Relaxed point defects in BP (P63mc)

Each is one defect in a periodic cell, named by the atoms that it adds and removes. Nearby atoms may have rearranged, and its site needn't be the most stable one. Unless it was free, the lattice is the bulk crystal's, which may come from another functional.

One interstitial H atom (B36HP36, charge +1), loosely relaxed in HSE06:
73
Lattice="9.5742 0 0 4.7871 8.2915 0 0 0 10.5903" pbc="T T T"
B 4.787 4.613 0.003
B 11.171 4.618 0
B 9.581 7.377 0.004
P 9.445 1.963 1.939
P 3.2 1.86 1.962
P 6.354 1.858 1.98
P 4.787 4.606 1.985
P 7.975 4.598 1.975
P 11.191 4.632 1.981
P 6.439 7.266 1.975
P 9.598 7.378 1.985
P 12.783 7.387 1.978
H 0.664 0.539 2.076
B 1.685 0.903 2.706
B 4.777 0.928 2.656
B 7.944 0.946 2.655
B 3.194 3.693 2.659
B 6.381 3.693 2.661
B 9.608 3.74 2.684
B 4.801 6.447 2.661
B 8.041 6.432 2.679
B 11.196 6.471 2.658
P 4.788 0.928 4.638
P 7.971 0.934 4.637
P 3.193 3.691 4.64
P 6.383 3.695 4.642
P 4.792 6.453 4.642
P 11.177 6.463 4.638
P 1.591 0.92 4.661
P 9.583 3.704 4.654
P 7.994 6.451 4.653
B 3.19 1.846 5.299
B 6.377 1.852 5.301
B 9.565 1.852 5.293
B 4.784 4.609 5.304
B 7.977 4.609 5.306
B 11.177 4.62 5.304
B 6.386 7.365 5.304
B 9.58 7.378 5.307
B 12.769 7.378 5.297
P 3.188 1.85 7.283
P 6.379 1.853 7.281
P 9.571 1.852 7.278
P 4.787 4.613 7.285
P 7.976 4.612 7.285
P 11.175 4.617 7.283
P 6.385 7.373 7.286
P 9.578 7.379 7.286
P 12.77 7.379 7.28
B 1.593 0.93 7.942
B 4.788 0.934 7.943
B 7.979 0.934 7.937
B 3.195 3.694 7.946
B 6.384 3.695 7.947
B 9.58 3.699 7.936
B 4.792 6.458 7.946
B 7.985 6.458 7.943
B 11.178 6.462 7.943
P 1.594 0.93 9.931
P 4.785 0.928 9.922
P 7.97 0.933 9.916
P 3.194 3.699 9.926
P 6.382 3.694 9.927
P 9.577 3.713 9.913
P 4.789 6.457 9.927
P 7.994 6.459 9.922
P 11.177 6.461 9.924
B 6.373 1.849 10.588
B 3.185 1.85 10.579
B 9.56 1.869 10.563
B 7.977 4.615 10.584
B 6.392 7.367 10.586
B 12.769 7.382 10.588

One interstitial H atom (B36HP36, atomic moments summing to 0.5 μB), relaxed in HSE06:
73
Lattice="9.5742 0 0 4.7871 8.2915 0 0 0 10.5903" pbc="T T T"
B 3.194 1.84 0.018
B 6.382 1.839 0.018
B 9.575 1.839 0.009
B 4.787 4.601 0.017
B 7.979 4.602 0.014
B 11.17 4.603 0.014
B 6.384 7.365 0.007
B 9.575 7.366 0.014
B 12.767 7.367 0.007
H 4.782 8.269 1.124
P 3.194 1.841 2.002
P 6.383 1.84 2.001
P 9.576 1.839 1.999
P 4.788 4.602 2
P 7.979 4.604 1.996
P 11.172 4.604 1.997
P 6.379 7.371 1.997
P 9.575 7.368 1.997
P 12.771 7.37 1.997
B 1.606 0.926 2.672
B 4.791 0.921 2.665
B 7.977 0.926 2.671
B 3.195 3.685 2.664
B 6.387 3.686 2.664
B 9.58 3.694 2.664
B 4.791 6.441 2.672
B 7.991 6.447 2.664
B 11.165 6.445 2.663
P 1.601 0.922 4.65
P 4.79 0.922 4.647
P 7.979 0.922 4.649
P 3.195 3.684 4.647
P 6.386 3.684 4.647
P 9.578 3.686 4.644
P 4.79 6.445 4.649
P 7.983 6.448 4.644
P 11.171 6.448 4.643
B 3.193 1.84 5.314
B 6.382 1.84 5.313
B 9.574 1.841 5.308
B 4.787 4.601 5.313
B 7.979 4.603 5.31
B 11.17 4.603 5.309
B 6.384 7.366 5.308
B 9.574 7.368 5.31
B 12.764 7.366 5.307
P 3.194 1.841 7.295
P 6.384 1.84 7.294
P 9.576 1.841 7.29
P 4.789 4.603 7.294
P 7.979 4.604 7.293
P 11.173 4.604 7.292
P 6.385 7.368 7.29
P 9.576 7.37 7.293
P 12.767 7.368 7.288
B 1.6 0.922 7.955
B 4.792 0.922 7.96
B 7.983 0.922 7.954
B 3.197 3.685 7.96
B 6.387 3.685 7.959
B 9.58 3.686 7.954
B 4.792 6.449 7.953
B 7.984 6.45 7.955
B 11.175 6.449 7.954
P 1.605 0.923 9.934
P 4.79 0.921 9.943
P 7.977 0.923 9.933
P 3.195 3.684 9.942
P 6.386 3.684 9.941
P 9.578 3.689 9.937
P 4.791 6.441 9.932
P 7.987 6.446 9.937
P 11.168 6.445 9.936
